Relaxed structures: R-3m NaHoS2(0001) on Fm-3m CeO2(111)

2 cells of NaHoS2(0001) on 2 of CeO2(111), with [11-20] along [10-1]; the film is strained by −2.5% and −2.5% in the plane and +2.0% along its normal. The learned potential PET-MAD placed the film on the substrate, for up to three pairs of terminations. DFT then relaxed up to 6 Å on each side of the interface, with the rest of the substrate held and the rest of the film rigid, and the same atoms of each slab alone.

The interface (12 Ce, 6 Ho, 6 Na, 24 O and 12 S atoms), relaxed in r2SCAN+rVV10:
60
Lattice="3.8341 0 0 0 6.6408 0 0 0 51.2" pbc="T T F"
O 0.004 0.002 6.59
O 1.921 3.322 6.59
Ce 1.919 1.106 7.345
Ce 0.002 4.427 7.345
O 0.002 2.215 8.144
O 1.919 5.535 8.144
O 1.918 1.107 9.664
O 0.001 4.428 9.664
Ce 3.832 2.216 10.46
Ce 1.915 5.536 10.46
O 0 0 11.235
O 1.917 3.32 11.235
O 0 2.214 12.797
O 1.917 5.534 12.797
Ce 0 0 13.58
Ce 1.917 3.32 13.58
O 1.917 1.107 14.362
O 0 4.427 14.362
O 0 0 15.928
O 1.917 3.32 15.928
Ce 1.917 1.107 16.71
Ce 0 4.427 16.71
O 0 2.214 17.493
O 1.917 5.534 17.493
O 1.916 1.111 19.072
O 3.833 4.424 19.057
Ce 3.833 2.206 19.849
Ce 1.916 5.545 19.848
O 1.916 3.349 20.635
O 3.833 6.613 20.65
O 3.833 2.163 22.144
O 1.916 5.596 22.224
Ce 1.915 3.344 22.911
Ce 3.833 6.622 23.023
O 3.832 4.352 23.669
O 1.915 1.224 23.789
Na 3.829 2.308 25.305
S 3.829 0.04 26.628
S 1.912 3.437 26.683
Ho 1.912 1.162 28.179
Ho 3.829 4.525 28.214
S 3.829 2.284 29.726
S 1.912 5.617 29.757
Na 3.828 0.077 31.54
Na 1.911 3.397 31.54
S 1.912 1.185 33.332
S 3.829 4.505 33.332
Ho 3.829 2.29 34.88
Ho 1.912 5.611 34.88
S 3.829 0.077 36.427
S 1.912 3.397 36.427
Na 1.911 1.184 38.219
Na 3.828 4.504 38.219
S 3.828 2.274 40.016
S 1.911 5.627 40.008
Ho 3.828 0.06 41.591
Ho 1.911 3.416 41.558
S 3.829 4.51 43.117
S 1.911 1.176 43.162
Na 3.829 2.318 44.552

The strained slab of R-3m NaHoS2(0001) alone (6 Ho, 6 Na and 12 S atoms), relaxed in r2SCAN+rVV10:
24
Lattice="3.8341 0 0 0 6.6408 0 0 0 33.6" pbc="T T F"
Na 3.828 2.268 7.154
S 1.911 3.412 8.544
S 3.828 0.072 8.585
Ho 1.911 1.168 10.125
Ho 3.828 4.528 10.1
S 3.828 2.309 11.655
S 1.911 5.6 11.658
Na 3.827 0.081 13.459
Na 1.91 3.401 13.459
S 1.91 1.189 15.251
S 3.827 4.509 15.251
Ho 3.828 2.294 16.799
Ho 1.911 5.615 16.799
S 3.827 0.081 18.346
S 1.91 3.401 18.346
Na 1.91 1.188 20.138
Na 3.827 4.508 20.138
S 3.826 2.278 21.935
S 1.909 5.631 21.927
Ho 3.826 0.064 23.51
Ho 1.909 3.42 23.477
S 3.827 4.513 25.036
S 1.909 1.18 25.081
Na 3.828 2.322 26.471
